Relaxed structures: Fm-3m Na2S(111) on Fd-3m Ge(110)

5 cells of Na2S(111) on 4 of Ge(110), with [1-21] along [1-10]; the film is strained by +0.9% and −1.1% in the plane and +0.2% along its normal. The learned potential PET-MAD placed the film on the substrate, for up to three pairs of terminations. DFT then relaxed up to 6 Å on each side of the interface, with the rest of the substrate held and the rest of the film rigid, and the same atoms of each slab alone.

The interface (88 Ge, 8 H, 50 Na and 25 S atoms), relaxed in r2SCAN+rVV10:
171
Lattice="-8.0016 0 0 -4.0008 -11.316 0 0 0 56" pbc="T T F"
H -7.991 -9.374 7.613
H -3.99 -9.374 7.613
H -10.001 -6.181 7.609
H -6 -6.181 7.609
H -7.991 -3.716 7.613
H -3.99 -3.716 7.613
H -6 -0.522 7.609
H -1.999 -0.522 7.609
Ge -7.998 -8.464 8.855
Ge -3.997 -8.464 8.855
Ge -9.998 -7.087 8.855
Ge -5.997 -7.087 8.855
Ge -7.998 -2.807 8.855
Ge -3.997 -2.807 8.855
Ge -5.997 -1.429 8.855
Ge -1.997 -1.429 8.855
Ge -9.998 -11.315 10.826
Ge -5.998 -11.315 10.826
Ge -7.998 -9.898 10.826
Ge -3.997 -9.898 10.826
Ge -9.998 -5.657 10.826
Ge -5.998 -5.657 10.826
Ge -7.998 -4.24 10.826
Ge -3.997 -4.24 10.826
Ge -8 -8.487 12.829
Ge -3.999 -8.487 12.829
Ge -9.999 -7.07 12.828
Ge -5.999 -7.07 12.828
Ge -8 -2.829 12.829
Ge -3.999 -2.829 12.829
Ge -5.999 -1.412 12.828
Ge -1.998 -1.412 12.828
Ge -8.002 -9.902 14.829
Ge -4.001 -9.902 14.829
Ge -6.001 -5.658 14.829
Ge -2 -5.658 14.829
Ge -8.002 -4.244 14.829
Ge -4.001 -4.244 14.829
Ge -6.001 0 14.829
Ge -2 0 14.829
Ge -8.002 -8.487 16.83
Ge -4.001 -8.487 16.83
Ge -10.002 -7.073 16.83
Ge -6.001 -7.073 16.83
Ge -8.002 -2.829 16.83
Ge -4.001 -2.829 16.83
Ge -6.001 -1.414 16.83
Ge -2 -1.414 16.83
Ge -8.002 -9.902 18.83
Ge -4.001 -9.902 18.83
Ge -6.001 -5.658 18.83
Ge -2 -5.658 18.83
Ge -8.002 -4.244 18.83
Ge -4.001 -4.244 18.83
Ge -6.001 0 18.83
Ge -2 0 18.83
Ge -8.002 -8.487 20.83
Ge -4.001 -8.487 20.83
Ge -10.002 -7.073 20.83
Ge -6.001 -7.073 20.83
Ge -8.002 -2.829 20.83
Ge -4.001 -2.829 20.83
Ge -6.001 -1.414 20.83
Ge -2 -1.414 20.83
Ge -8.002 -9.902 22.831
Ge -4.001 -9.902 22.831
Ge -6.001 -5.658 22.831
Ge -2 -5.658 22.831
Ge -8.002 -4.244 22.831
Ge -4.001 -4.244 22.831
Ge -6.001 0 22.831
Ge -2 0 22.831
Ge -8.007 -8.488 24.844
Ge -4.003 -8.473 24.82
Ge -10.002 -7.058 24.842
Ge -7.997 -2.828 24.835
Ge -4.012 -2.815 24.829
Ge -2.001 -1.409 24.84
Ge -6.009 -7.059 24.851
Ge -6.009 -1.386 24.856
Ge -4.005 -9.898 26.843
Ge -7.993 -9.91 26.881
Ge -9.996 -5.674 26.862
Ge -5.98 -5.699 26.899
Ge -7.992 -4.257 26.864
Ge -3.997 -4.25 26.851
Ge -5.999 -0.02 26.903
Ge -1.987 -0.022 26.858
Ge -4.098 -8.058 28.415
Ge -8.083 -2.41 28.436
Ge -4.056 -2.42 28.447
Ge -8.043 -8.088 28.507
Ge -10.09 -6.831 29.079
Ge -2.081 -1.113 29.116
Ge -6.056 -6.771 29.209
Ge -6.066 -1.188 29.153
Na -5.188 -4.23 31.546
Na -9.189 -10.92 31.582
Na -5.134 -8.693 31.673
Na -9.153 -6.32 31.773
Na -1.117 -1.854 31.813
S -7.825 -8.66 32.447
S -3.833 -1.917 32.506
S -11.815 -10.905 32.617
S -3.825 -6.419 32.62
S -7.804 -4.106 32.572
Na -6.505 -10.926 33.47
Na -10.48 -8.668 33.509
Na -6.457 -6.394 33.495
Na -2.522 -4.144 33.515
Na -6.44 -1.868 33.498
Na -7.838 -8.663 35.348
Na -11.839 -10.924 35.379
Na -3.836 -6.409 35.392
Na -7.835 -4.128 35.371
Na -3.837 -1.882 35.363
S -6.506 -10.926 36.296
S -10.483 -8.665 36.323
S -6.505 -6.407 36.309
S -2.494 -4.134 36.321
S -6.49 -1.874 36.32
Na -9.155 -10.927 37.251
Na -5.155 -8.664 37.251
Na -9.156 -6.401 37.251
Na -5.155 -4.138 37.251
Na -1.154 -1.875 37.251
Na -6.492 -10.928 39.122
Na -10.493 -8.665 39.122
Na -6.492 -6.401 39.122
Na -2.491 -4.138 39.122
Na -6.492 -1.875 39.122
S -9.158 -10.927 40.059
S -5.157 -8.664 40.059
S -9.158 -6.401 40.059
S -5.157 -4.138 40.059
S -1.156 -1.875 40.059
Na -11.823 -10.927 40.995
Na -7.822 -8.664 40.995
Na -3.821 -6.401 40.995
Na -7.822 -4.138 40.995
Na -3.821 -1.875 40.995
Na -9.159 -10.928 42.867
Na -5.159 -8.665 42.867
Na -9.159 -6.401 42.867
Na -5.159 -4.138 42.867
Na -1.158 -1.875 42.867
S -11.825 -10.927 43.804
S -7.824 -8.664 43.804
S -3.823 -6.401 43.804
S -7.824 -4.138 43.804
S -3.823 -1.875 43.804
Na -6.483 -10.929 44.738
Na -10.484 -8.665 44.738
Na -6.483 -6.402 44.738
Na -2.483 -4.139 44.738
Na -6.483 -1.876 44.738
Na -11.825 -10.927 46.581
Na -7.825 -8.664 46.581
Na -3.824 -6.4 46.581
Na -7.825 -4.137 46.581
Na -3.824 -1.874 46.581
S -6.486 -10.926 47.558
S -10.487 -8.663 47.558
S -6.486 -6.4 47.558
S -2.485 -4.136 47.558
S -6.486 -1.873 47.558
Na -9.151 -10.927 48.406
Na -5.15 -8.664 48.406
Na -9.151 -6.401 48.406
Na -5.15 -4.138 48.406
Na -1.15 -1.875 48.406

The strained slab of Fm-3m Na2S(111) alone (50 Na and 25 S atoms), relaxed in r2SCAN+rVV10:
75
Lattice="-8.0016 0 0 -4.0008 -11.316 0 0 0 30.24" pbc="T T F"
Na -9.167 -10.932 6.778
Na -5.164 -8.665 6.783
Na -9.165 -6.404 6.778
Na -5.169 -4.139 6.778
Na -1.164 -1.879 6.778
S -11.827 -10.929 7.631
S -7.825 -8.665 7.632
S -3.823 -6.401 7.633
S -7.827 -4.138 7.63
S -3.827 -1.876 7.631
Na -6.487 -10.935 8.601
Na -10.487 -8.666 8.603
Na -6.489 -6.404 8.605
Na -2.492 -4.141 8.603
Na -6.491 -1.878 8.605
Na -11.845 -10.929 10.445
Na -7.842 -8.668 10.449
Na -3.839 -6.403 10.449
Na -7.841 -4.141 10.445
Na -3.842 -1.876 10.445
S -6.499 -10.929 11.386
S -10.499 -8.665 11.386
S -6.499 -6.402 11.386
S -2.498 -4.138 11.387
S -6.499 -1.875 11.386
Na -9.159 -10.929 12.307
Na -5.158 -8.665 12.307
Na -9.159 -6.402 12.307
Na -5.158 -4.139 12.307
Na -1.157 -1.876 12.307
Na -6.496 -10.929 14.178
Na -10.497 -8.666 14.178
Na -6.496 -6.403 14.178
Na -2.495 -4.139 14.178
Na -6.496 -1.876 14.178
S -9.162 -10.928 15.115
S -5.161 -8.665 15.115
S -9.162 -6.402 15.115
S -5.161 -4.139 15.115
S -1.16 -1.876 15.115
Na -11.826 -10.929 16.052
Na -7.826 -8.665 16.052
Na -3.825 -6.402 16.052
Na -7.826 -4.139 16.052
Na -3.825 -1.876 16.052
Na -9.163 -10.929 17.923
Na -5.162 -8.666 17.923
Na -9.163 -6.403 17.923
Na -5.162 -4.139 17.923
Na -1.162 -1.876 17.923
S -11.829 -10.928 18.86
S -7.828 -8.665 18.86
S -3.827 -6.402 18.86
S -7.828 -4.139 18.86
S -3.827 -1.876 18.86
Na -6.487 -10.93 19.795
Na -10.488 -8.667 19.795
Na -6.487 -6.403 19.795
Na -2.486 -4.14 19.795
Na -6.487 -1.877 19.795
Na -11.829 -10.928 21.638
Na -7.828 -8.665 21.638
Na -3.827 -6.402 21.638
Na -7.828 -4.138 21.638
Na -3.827 -1.875 21.638
S -6.49 -10.927 22.614
S -10.491 -8.664 22.614
S -6.49 -6.401 22.614
S -2.489 -4.138 22.614
S -6.49 -1.875 22.614
Na -9.155 -10.928 23.462
Na -5.154 -8.665 23.462
Na -9.155 -6.402 23.462
Na -5.154 -4.139 23.462
Na -1.153 -1.876 23.462
